Relaxed surfaces of Co2TaGa (Fm-3m)

Miller indices refer to the conventional cell with roughly a = 5.9 Å. A slab's termination, or an adsorbate's site, needn't be the most stable one. Unless it was free, the lattice is the bulk crystal's, which may come from another functional.

A (110) slab (10 Co, 5 Ga and 5 Ta atoms, net moment 8.2 μB), relaxed in r2SCAN:
20
Lattice="4.1802 0 0 0 5.9117 0 0 0 23.2604" pbc="T T F"
Ga 0 2.956 7.365
Ta 0 0 7.472
Co 2.09 1.499 7.559
Co 2.09 4.413 7.559
Ga 2.09 0 9.545
Co 0 1.45 9.511
Ta 2.09 2.956 9.531
Co 0 4.462 9.511
Ta 0 0 11.63
Co 2.09 1.469 11.63
Ga 0 2.956 11.63
Co 2.09 4.443 11.63
Ga 2.09 0 13.716
Co 0 1.45 13.749
Ta 2.09 2.956 13.73
Co 0 4.462 13.749
Co 2.09 1.499 15.701
Co 2.09 4.413 15.701
Ta 0 0 15.788
Ga 0 2.956 15.896

A (331) slab (32 Co, 16 Ga and 16 Ta atoms, net moment 31.1 μB), relaxed in r2SCAN:
64
Lattice="8.3604 0 0 2.0901 9.1105 0 0 0 25.7499" pbc="T T F"
Ga 4.184 2.812 7.598
Co 2.158 1.361 7.867
Co 6.21 1.374 7.872
Ta 2.086 9.036 8.208
Ta 6.281 9.064 8.22
Co 4.178 7.626 8.535
Co 8.365 7.6 8.551
Ga 2.109 6.165 8.734
Ga 6.254 6.178 8.765
Co 4.184 4.787 9.245
Co 8.36 4.847 9.195
Ta 2.078 3.37 9.414
Ta 6.285 3.375 9.428
Co 8.361 1.906 9.671
Co 4.181 1.866 9.894
Ga 2.091 0.473 10.181
Ga 6.273 0.472 10.188
Co 6.272 8.149 10.511
Co 2.094 8.156 10.459
Ta 8.36 6.69 10.841
Ta 4.183 6.706 10.854
Co 2.099 5.267 11.162
Co 6.264 5.26 11.205
Ga 4.185 3.824 11.534
Ga 8.358 3.817 11.491
Co 2.098 2.412 11.814
Co 6.263 2.418 11.84
Ta 4.184 0.955 12.233
Ta 8.359 0.974 12.169
Co 4.171 8.645 12.533
Co 8.37 8.644 12.533
Ga 2.084 7.194 12.865
Ga 6.277 7.191 12.885
Co 4.189 5.74 13.217
Co 8.35 5.741 13.217
Ta 2.087 4.319 13.517
Ta 6.272 4.301 13.581
Co 4.172 2.863 13.936
Co 8.368 2.856 13.909
Ga 2.086 1.451 14.216
Ga 6.273 1.457 14.259
Co 0.006 0.015 14.545
Co 4.171 0.007 14.588
Ta 4.177 7.679 14.896
Ta 8.361 7.695 14.909
Co 2.089 6.236 15.239
Co 6.267 6.229 15.291
Ga 4.18 4.801 15.569
Ga 8.358 4.802 15.562
Co 2.089 3.409 15.856
Co 6.269 3.368 16.078
Ta 4.192 1.904 16.336
Ta 8.346 1.899 16.322
Co 2.086 0.488 16.505
Co 6.271 0.427 16.555
Ga 2.106 8.207 16.985
Ga 6.252 8.22 17.016
Co 4.182 6.76 17.215
Co 8.356 6.785 17.199
Ta 2.08 5.321 17.53
Ta 6.274 5.349 17.542
Co 4.112 3.914 17.883
Co 8.42 3.9 17.878
Ga 2.087 2.463 18.152

A (111) slab (12 Co, 6 Ga and 6 Ta atoms, net moment 12.3 μB), relaxed in r2SCAN:
24
Lattice="4.1802 0 0 0 7.2403 0 0 0 25.1394" pbc="T T F"
Ga 0 2.395 7.605
Co 2.09 1.25 8.424
Co 0 4.765 8.392
Ta 2.09 3.628 9.133
Ta 0 0.007 9.159
Co 2.09 6.047 9.917
Co 0 2.403 10.095
Ga 2.09 1.196 10.89
Ga 0 4.835 10.871
Co 2.09 3.625 11.695
Co 0 7.23 11.693
Ta 0 2.413 12.57
Ta 2.09 6.034 12.57
Co 2.09 1.202 13.445
Co 0 4.837 13.446
Ga 2.09 3.631 14.25
Ga 0 7.232 14.269
Co 0 2.424 15.044
Co 2.09 6.02 15.223
Ta 2.09 1.199 16.007
Ta 0 4.82 15.98
Co 0 0.061 16.748
Co 2.09 3.577 16.715
Ga 0 2.432 17.534

A (211) slab (18 Co, 9 Ga and 9 Ta atoms, net moment 14.8 μB), relaxed in r2SCAN:
36
Lattice="4.1802 0 0 0 10.2394 0 0 0 24.5538" pbc="T T F"
Ga 0 1.824 7.494
Co 0 9.519 7.54
Co 0 4.329 7.591
Ta 0 6.908 7.593
Ga 2.09 8.566 8.545
Co 2.09 0.851 8.57
Ta 2.09 3.427 8.618
Co 2.09 6.005 8.612
Ta 0 0.013 9.83
Co 0 7.657 9.85
Co 0 2.591 9.902
Ga 0 5.124 9.906
Ga 2.09 1.701 11.039
Co 2.09 4.254 11.057
Ta 2.09 6.823 11.087
Co 2.09 9.376 11.051
Co 0 0.854 12.266
Ta 0 3.413 12.277
Co 0 5.972 12.287
Ga 0 8.533 12.277
Ta 2.09 0.003 13.466
Co 2.09 2.572 13.497
Ga 2.09 5.125 13.515
Co 2.09 7.69 13.503
Ga 0 1.702 14.648
Co 0 4.235 14.651
Ta 0 6.813 14.724
Co 0 9.409 14.704
Co 2.09 0.822 15.942
Ta 2.09 3.399 15.936
Co 2.09 5.975 15.984
Ga 2.09 8.5 16.008
Co 0 2.497 16.963
Co 0 7.546 17.014
Ta 0 10.157 16.96
Ga 0 5.003 17.06
